Relaxed structures: Fm-3m BaF2(111) on R-3m RbPrSe2(0001)

2 cells of BaF2(111) on 2 of RbPrSe2(0001), with [10-1] along [11-20]; the film is strained by +0.6% and +0.6% in the plane and −0.4% along its normal. The learned potential PET-MAD placed the film on the substrate, for up to three pairs of terminations. DFT then relaxed up to 6 Å on each side of the interface, with the rest of the substrate held and the rest of the film rigid, and the same atoms of each slab alone.

The interface (12 Ba, 24 F, 6 Pr, 6 Rb and 12 Se atoms), relaxed in r2SCAN+rVV10:
60
Lattice="-2.1889 3.7913 0 -6.5667 -3.7913 0 0 0 57.6" pbc="T T F"
Rb -4.407 -0.019 6.656
Se -6.57 -1.265 8.715
Se -2.195 -1.266 8.68
Pr -4.399 -2.538 10.345
Pr -2.173 1.273 10.314
Se -4.378 0 11.971
Se 0 0 11.971
Rb -6.567 -1.264 14.31
Rb -2.189 -1.264 14.31
Se -4.378 -2.527 16.648
Se -2.189 1.264 16.648
Pr -4.378 0 18.271
Pr 0 0 18.271
Se -6.567 -1.264 19.894
Se -2.189 -1.264 19.894
Rb -4.378 -2.527 22.232
Rb -2.189 1.264 22.232
Se -4.378 0.001 24.608
Se -0.005 -0.002 24.578
Pr -6.595 -1.279 26.209
Pr -2.167 -1.25 26.224
Se -4.409 -2.545 27.818
Se -2.165 1.278 27.882
Rb -4.41 -0.017 29.756
F -2.202 -1.27 31.445
F -6.4 -1.166 31.634
Ba -2.053 1.344 32.123
Ba -4.321 -2.493 32.399
F -6.524 -3.765 33.14
F -4.242 0.08 33.158
F -2.085 1.325 34.861
F -4.29 -2.475 34.97
Ba -6.493 -3.747 35.79
Ba -4.262 0.068 35.802
F -6.472 -1.208 36.682
F -2.094 -1.208 36.682
F -6.475 -3.736 38.467
F -4.286 0.055 38.467
Ba -6.474 -1.208 39.346
Ba -2.096 -1.208 39.346
F -4.283 -2.471 40.224
F -2.094 1.32 40.224
F -6.475 -1.208 42.008
F -2.097 -1.208 42.008
Ba -4.285 -2.471 42.887
Ba -2.096 1.32 42.887
F -6.472 -3.735 43.765
F -4.283 0.056 43.765
F -4.286 -2.472 45.549
F -2.097 1.319 45.549
Ba -6.471 -3.731 46.439
Ba -4.282 0.06 46.439
F -6.474 -1.208 47.336
F -2.096 -1.208 47.336
F -8.659 0.054 49.079
F -4.282 0.054 49.079
Ba -6.467 -1.208 49.974
Ba -4.278 2.583 49.974
F -6.47 1.317 50.782
F -2.092 1.317 50.782

The strained slab of Fm-3m BaF2(111) alone (12 Ba and 24 F atoms), relaxed in r2SCAN+rVV10:
36
Lattice="-2.1889 3.7913 0 -6.5667 -3.7913 0 0 0 33.6" pbc="T T F"
F -6.481 -1.216 7.135
F -4.292 2.576 7.137
Ba -6.483 1.31 7.942
Ba -2.106 1.314 7.944
F -8.67 0.048 8.837
F -4.293 0.049 8.838
F -4.294 -2.476 10.578
F -2.104 1.316 10.578
Ba -6.485 -3.74 11.477
Ba -4.296 0.052 11.476
F -6.481 -1.211 12.365
F -2.103 -1.211 12.365
F -6.484 -3.74 14.149
F -4.295 0.052 14.149
Ba -6.482 -1.211 15.028
Ba -2.105 -1.211 15.028
F -4.292 -2.475 15.906
F -2.103 1.316 15.906
F -6.484 -1.212 17.691
F -2.106 -1.212 17.691
Ba -4.294 -2.475 18.569
Ba -2.105 1.316 18.569
F -6.481 -3.739 19.448
F -4.292 0.052 19.448
F -4.295 -2.476 21.232
F -2.106 1.315 21.232
Ba -6.479 -3.735 22.121
Ba -4.29 0.057 22.121
F -6.482 -1.211 23.019
F -2.104 -1.211 23.019
F -6.479 -3.741 24.762
F -4.29 0.05 24.762
Ba -6.476 -1.212 25.657
Ba -4.287 2.579 25.657
F -6.479 1.313 26.465
F -2.101 1.313 26.465
